Relaxed surfaces of HgGaInS4 (I-4)

Miller indices refer to the conventional cell with roughly a = 5.6 Å, c = 10.9 Å. A slab's termination, or an adsorbate's site, needn't be the most stable one. Unless it was free, the lattice is the bulk crystal's, which may come from another functional.

A (100) slab (4 Ga, 4 Hg, 4 In and 16 S atoms), relaxed in r2SCAN:
28
Lattice="5.571 0 0 0 10.9326 0 0 0 25.9043" pbc="T T F"
S 3.913 1.061 7.08
S 1.223 4.168 7.374
In 2.841 2.702 8.467
Hg 5.469 0.733 8.812
Ga 0.325 5.045 9.14
S 1.333 6.865 9.955
S 4.227 4.033 10.144
S 4.038 9.529 10.141
S 1.569 1.468 10.366
Ga 2.809 10.833 11.5
In 5.526 8.215 11.561
Hg 2.767 5.55 11.684
S 4.113 1.4 12.691
S 1.614 9.492 12.914
S 1.171 4.026 12.991
S 4.244 6.866 13.213
Hg 0.018 0.083 14.22
In 2.83 2.749 14.343
Ga 5.548 5.367 14.404
S 1.217 6.935 15.538
S 4.318 4.063 15.764
S 4.129 9.5 15.761
S 1.452 1.399 15.95
Ga 2.46 10.511 16.765
Hg 2.887 6.2 17.092
In 5.516 8.168 17.437
S 1.562 9.634 18.531
S 4.444 6.528 18.824

A (121) slab (5 Ga, 5 Hg, 5 In and 20 S atoms), relaxed in r2SCAN with the first 12 atoms held:
35
Lattice="6.7378 0 0 0.1714 10.3653 0 0 0 26.0702" pbc="T T F"
S 2.196 2.128 11.489
Ga 6.738 1.497 11.613
S 1.23 6.125 12.028
In 5.672 5.202 12.22
S 0.267 9.703 12.365
Hg 4.606 8.906 12.827
S 5.519 2.85 12.999
S 4.499 6.582 13.918
Ga 2.303 5.95 14.042
S 3.362 0.213 14.457
In 1.237 9.655 14.649
S 2.399 3.791 14.794
S 3.439 7.511 7.192
S 2.455 1.06 7.525
In 1.396 6.479 7.854
S 0.786 4.236 8.005
Hg 0.82 10.121 8.238
S 6.631 8.054 9.056
Ga 4.419 7.413 9.191
S 5.734 1.617 9.625
In 3.439 0.768 9.712
Hg 2.179 4.178 10
S 4.555 5.275 10.021
S 3.336 8.82 10.66
Hg 6.717 3.087 15.146
S 1.519 7.378 15.692
Ga 4.464 0.605 16.345
S 6.688 0.706 16.385
In 3.249 3.825 17.092
S 5.74 4.424 17.14
Ga 6.838 6.408 17.252
S 3.396 1.558 18.01
S 5.702 8.126 18.168
Hg 3.725 6.926 18.383
S 1.897 5.44 18.585

A (100) slab (6 Ga, 6 Hg, 6 In and 24 S atoms), relaxed in r2SCAN with the first 18 atoms held:
42
Lattice="5.571 0 0 0 10.9326 0 0 0 31.4753" pbc="T T F"
S 4.144 1.413 12.741
S 1.604 9.52 12.918
S 1.182 4.054 12.987
S 4.213 6.879 13.163
Hg 0 0 14.345
In 2.785 2.733 14.345
Ga 0 5.466 14.345
S 1.358 6.879 15.526
S 4.389 4.054 15.703
S 3.967 9.52 15.772
S 1.427 1.413 15.949
Ga 2.785 0 17.13
Hg 2.785 5.466 17.13
In 0 8.199 17.13
S 4.144 1.413 18.312
S 1.604 9.52 18.489
S 1.182 4.054 18.557
S 4.213 6.879 18.734
S 3.928 1.053 7.085
S 1.244 4.194 7.35
In 2.838 2.703 8.442
Hg 5.471 0.74 8.84
Ga 0.336 5.071 9.112
S 1.328 6.892 9.937
S 4.246 4.031 10.111
S 4.017 9.568 10.157
S 1.577 1.509 10.372
In 5.531 8.257 11.549
Ga 2.816 10.889 11.537
Hg 2.776 5.522 11.614
Hg 0.01 0.056 19.861
In 2.825 2.791 19.926
Ga 5.54 5.422 19.938
S 1.208 6.976 21.103
S 4.339 4.102 21.318
S 4.11 9.497 21.364
S 1.457 1.426 21.539
Ga 2.45 10.537 22.364
Hg 2.885 6.207 22.636
In 5.518 8.169 23.033
S 1.542 9.66 24.125
S 4.429 6.519 24.39
